Relaxed structures from a DFT study of the (321) twin boundary in β-Sn

They can include metastable forms and reference structures, such as a clean host or a free molecule. Learned potentials proposed many of the starting structures, and made any amorphous part.

One form of the boundary (Sn44), relaxed in r2SCAN:
{"group": "P2_1", "cell": {"a": 4.455, "b": 32.497, "c": 8.677, "beta": 100.64}, "sites": [["Sn", "2a", 0.0247, 0.8465, 0.729], ["Sn", "2a", 0.0304, 0.9667, 0.3924], ["Sn", "2a", 0.0373, 0.595, 0.5083], ["Sn", "2a", 0.0563, 0.4815, 0.1832], ["Sn", "2a", 0.0794, 0.7163, 0.6434], ["Sn", "2a", 0.1222, 0.8332, 0.3095], ["Sn", "2a", 0.1426, 0.6184, 0.0842], ["Sn", "2a", 0.1505, 0.2418, 0.0663], ["Sn", "2a", 0.206, 0.7006, 0.2427], ["Sn", "2a", 0.2084, 0.0689, 0.2097], ["Sn", "2a", 0.236, 0.378, 0.9938], ["Sn", "2a", 0.2637, 0.2565, 0.6662], ["Sn", "2a", 0.3022, 0.9349, 0.1181], ["Sn", "2a", 0.3221, 0.0604, 0.7902], ["Sn", "2a", 0.3276, 0.5132, 0.9068], ["Sn", "2a", 0.3374, 0.3896, 0.5757], ["Sn", "2a", 0.3856, 0.8007, 0.0275], ["Sn", "2a", 0.404, 0.9241, 0.7022], ["Sn", "2a", 0.4303, 0.5211, 0.4844], ["Sn", "2a", 0.4517, 0.1566, 0.1144], ["Sn", "2a", 0.4617, 0.1564, 0.4652], ["Sn", "2a", 0.4963, 0.7888, 0.6226]]}

One form of the boundary (Sn40), relaxed in r2SCAN:
{"group": "P2_1", "cell": {"a": 4.455, "b": 29.623, "c": 8.677, "beta": 100.64}, "sites": [["Sn", "2a", 0.0004, 0.329, 0.941], ["Sn", "2a", 0.019, 0.9664, 0.7318], ["Sn", "2a", 0.0602, 0.614, 0.183], ["Sn", "2a", 0.0856, 0.4796, 0.8566], ["Sn", "2a", 0.1137, 0.8198, 0.64], ["Sn", "2a", 0.1282, 0.2235, 0.2655], ["Sn", "2a", 0.144, 0.224, 0.6168], ["Sn", "2a", 0.1717, 0.63, 0.7823], ["Sn", "2a", 0.1882, 0.0783, 0.5329], ["Sn", "2a", 0.2509, 0.3722, 0.667], ["Sn", "2a", 0.2884, 0.9319, 0.457], ["Sn", "2a", 0.2917, 0.065, 0.1256], ["Sn", "2a", 0.3411, 0.5164, 0.5794], ["Sn", "2a", 0.352, 0.3814, 0.2441], ["Sn", "2a", 0.3565, 0.7912, 0.3578], ["Sn", "2a", 0.3756, 0.9166, 0.033], ["Sn", "2a", 0.3969, 0.6582, 0.4911], ["Sn", "2a", 0.4415, 0.5297, 0.156], ["Sn", "2a", 0.4664, 0.7657, 0.933], ["Sn", "2a", 0.4713, 0.1748, 0.9118]]}

One form of the boundary (Sn40), relaxed in r2SCAN:
{"group": "P2_1/c", "cell": {"a": 4.455, "b": 29.34, "c": 8.677, "beta": 100.64}, "sites": [["Sn", "4e", 0.0137, 0.7021, 0.0158], ["Sn", "4e", 0.086, 0.0553, 0.4072], ["Sn", "4e", 0.1314, 0.1924, 0.0771], ["Sn", "4e", 0.1736, 0.594, 0.814], ["Sn", "4e", 0.1858, 0.0426, 0.9843], ["Sn", "4e", 0.2754, 0.6055, 0.4029], ["Sn", "4e", 0.3495, 0.7442, 0.7867], ["Sn", "4e", 0.3646, 0.1566, 0.7995], ["Sn", "4e", 0.4546, 0.0071, 0.7086], ["Sn", "4e", 0.457, 0.1396, 0.3737]]}

One form of the boundary (Sn40), relaxed in r2SCAN:
{"group": "P2_1/c", "cell": {"a": 4.455, "b": 29.34, "c": 8.677, "beta": 100.64}, "sites": [["Sn", "4e", 0.043, 0.1396, 0.1263], ["Sn", "4e", 0.0454, 0.0071, 0.7914], ["Sn", "4e", 0.1354, 0.1566, 0.7005], ["Sn", "4e", 0.1505, 0.7442, 0.7133], ["Sn", "4e", 0.2246, 0.6055, 0.0971], ["Sn", "4e", 0.3142, 0.0426, 0.5157], ["Sn", "4e", 0.3264, 0.594, 0.686], ["Sn", "4e", 0.3686, 0.1924, 0.4229], ["Sn", "4e", 0.414, 0.0553, 0.0928], ["Sn", "4e", 0.4863, 0.7021, 0.4842]]}

The cleaved cell (Sn40), relaxed in r2SCAN:
40
Lattice="8.6766 0 0 0.8229 4.3786 0 0 0 42.6226" pbc="T T F"
Sn 6.706 1.217 7.565
Sn 2.439 1.263 7.666
Sn 1.108 3.841 8.608
Sn 5.446 3.771 8.622
Sn 7.828 2.17 10.259
Sn 3.528 2.15 10.403
Sn 5.771 0.308 11.449
Sn 1.308 0.372 11.444
Sn 4.689 3.223 13.222
Sn 9.245 3.209 13.522
Sn 6.895 1.457 14.308
Sn 2.722 1.28 14.489
Sn 6.28 3.876 16.195
Sn 1.46 4.306 16.247
Sn 3.747 2.572 17.021
Sn 8.43 2.303 17.854
Sn 3.424 0.446 19.044
Sn 6.448 0.495 19.213
Sn 1.18 1.957 20.527
Sn 4.718 2.465 21.055
Sn 7.432 3.487 21.913
Sn 2.34 4.011 22.345
Sn 4.209 0.67 23.421
Sn 7.814 1.146 23.82
Sn 1.771 2.335 24.883
Sn 5.539 2.725 25.281
Sn 8.14 3.886 26.358
Sn 3.143 4.352 26.69
Sn 4.85 1.217 27.827
Sn 8.734 1.513 28.2
Sn 2.621 2.798 29.271
Sn 6.455 3.226 29.506
Sn 7.949 0.131 30.916
Sn 3.313 0.327 31.079
Sn 5.727 1.826 32.175
Sn 1.09 2.072 32.385
Sn 3.222 3.681 33.858
Sn 7.509 3.604 33.996
Sn 4.516 1.125 34.888
Sn 8.821 0.998 35.058

The cleaved cell (Sn40), relaxed in r2SCAN:
40
Lattice="8.6766 0 0 0.8229 4.3786 0 0 0 42.6226" pbc="T T F"
Sn 6.859 1.438 7.454
Sn 1.138 1.645 7.535
Sn 5.786 3.82 8.695
Sn 2.785 3.611 8.966
Sn 8.267 2.165 10.136
Sn 4.618 1.641 10.737
Sn 1.928 0.562 11.647
Sn 7.021 0.114 11.952
Sn 5.181 3.43 13.173
Sn 1.538 2.951 13.538
Sn 7.549 1.765 14.526
Sn 3.832 1.379 14.96
Sn 1.188 0.247 16.063
Sn 7.039 4.128 16.426
Sn 4.418 2.985 17.492
Sn 0.693 2.584 17.899
Sn 6.756 1.415 18.941
Sn 3.015 0.991 19.293
Sn 1.254 4.197 20.53
Sn 6.125 3.726 20.706
Sn 3.522 2.681 21.744
Sn 8.509 2.154 22.435
Sn 6.37 0.35 23.395
Sn 3.344 0.508 23.723
Sn 0.863 2.11 25.257
Sn 5.006 2.161 25.69
Sn 7.335 3.798 26.453
Sn 2.714 4.009 26.519
Sn 3.921 1.075 28.313
Sn 8.234 1.121 28.34
Sn 1.751 2.921 29.363
Sn 6.039 2.961 29.351
Sn 7.063 0.015 31.21
Sn 2.626 0.065 31.335
Sn 4.848 1.883 32.272
Sn 0.436 1.879 32.447
Sn 2.359 3.549 34.132
Sn 6.759 3.486 34.059
Sn 3.731 0.965 34.969
Sn 7.973 0.942 35.169

The cleaved cell (Sn40), relaxed in r2SCAN under constraints:
40
Lattice="8.6766 0 0 0.8229 4.3786 0 0 0 42.6226" pbc="T T F"
Sn 1.043 1.932 6.918
Sn 5.761 4.129 7.468
Sn 2.872 3.822 8.099
Sn 7.802 2.533 9.047
Sn 4.79 1.887 9.538
Sn 2.027 0.669 10.78
Sn 7.222 0.314 11.019
Sn 5.3 3.579 12.076
Sn 1.583 3.019 12.59
Sn 7.602 1.956 13.553
Sn 3.97 1.509 13.943
Sn 1.34 0.379 15.068
Sn 7.156 4.295 15.451
Sn 4.551 3.116 16.472
Sn 0.8 2.734 16.926
Sn 6.848 1.541 17.969
Sn 3.095 1.098 18.239
Sn 0.512 0.002 19.52
Sn 6.282 3.88 19.792
Sn 3.634 2.818 20.639
Sn 8.534 2.336 21.395
Sn 3.443 0.63 22.631
Sn 6.478 0.561 22.644
Sn 1.153 2.063 24.089
Sn 4.757 2.64 24.58
Sn 7.47 3.627 25.414
Sn 2.361 4.115 25.89
Sn 4.207 0.824 26.947
Sn 7.827 1.277 27.342
Sn 1.813 2.445 28.387
Sn 5.57 2.885 28.781
Sn 8.185 4.004 29.87
Sn 2.382 0.036 30.284
Sn 4.647 1.624 31.469
Sn 8.796 1.613 31.64
Sn 6.545 3.393 32.99
Sn 2.323 3.292 33.14
Sn 7.75 0.697 34.327
Sn 3.583 0.7 34.397
Sn 5.585 2.473 35.705

The cleaved cell (Sn40), relaxed in r2SCAN under constraints:
40
Lattice="8.6766 0 0 0.8229 4.3786 0 0 0 42.6226" pbc="T T F"
Sn 3.56 1.856 6.959
Sn 5.865 3.719 7.535
Sn 1.09 0.22 8.094
Sn 8.293 2.683 8.834
Sn 4.763 1.834 9.726
Sn 2.155 0.75 10.772
Sn 7.128 0.402 10.93
Sn 5.332 3.603 12.165
Sn 1.61 3.094 12.515
Sn 7.659 1.951 13.569
Sn 3.934 1.582 13.941
Sn 1.308 0.38 15.049
Sn 7.156 4.295 15.455
Sn 4.551 3.116 16.476
Sn 0.8 2.734 16.93
Sn 6.848 1.541 17.972
Sn 3.095 1.098 18.243
Sn 0.512 0.002 19.524
Sn 6.282 3.88 19.796
Sn 3.634 2.818 20.643
Sn 8.534 2.336 21.399
Sn 3.443 0.63 22.634
Sn 6.478 0.561 22.648
Sn 1.153 2.063 24.093
Sn 4.757 2.64 24.584
Sn 7.47 3.627 25.418
Sn 2.361 4.115 25.894
Sn 4.207 0.824 26.951
Sn 7.827 1.277 27.346
Sn 1.813 2.445 28.391
Sn 5.57 2.885 28.784
Sn 8.185 4.004 29.874
Sn 2.458 0.064 30.159
Sn 4.965 1.197 31.535
Sn 8.848 1.61 31.566
Sn 2.572 2.969 32.834
Sn 6.584 3.215 33.342
Sn 8.213 0.335 34.237
Sn 3.449 0.467 34.373
Sn 1.384 2.18 35.664
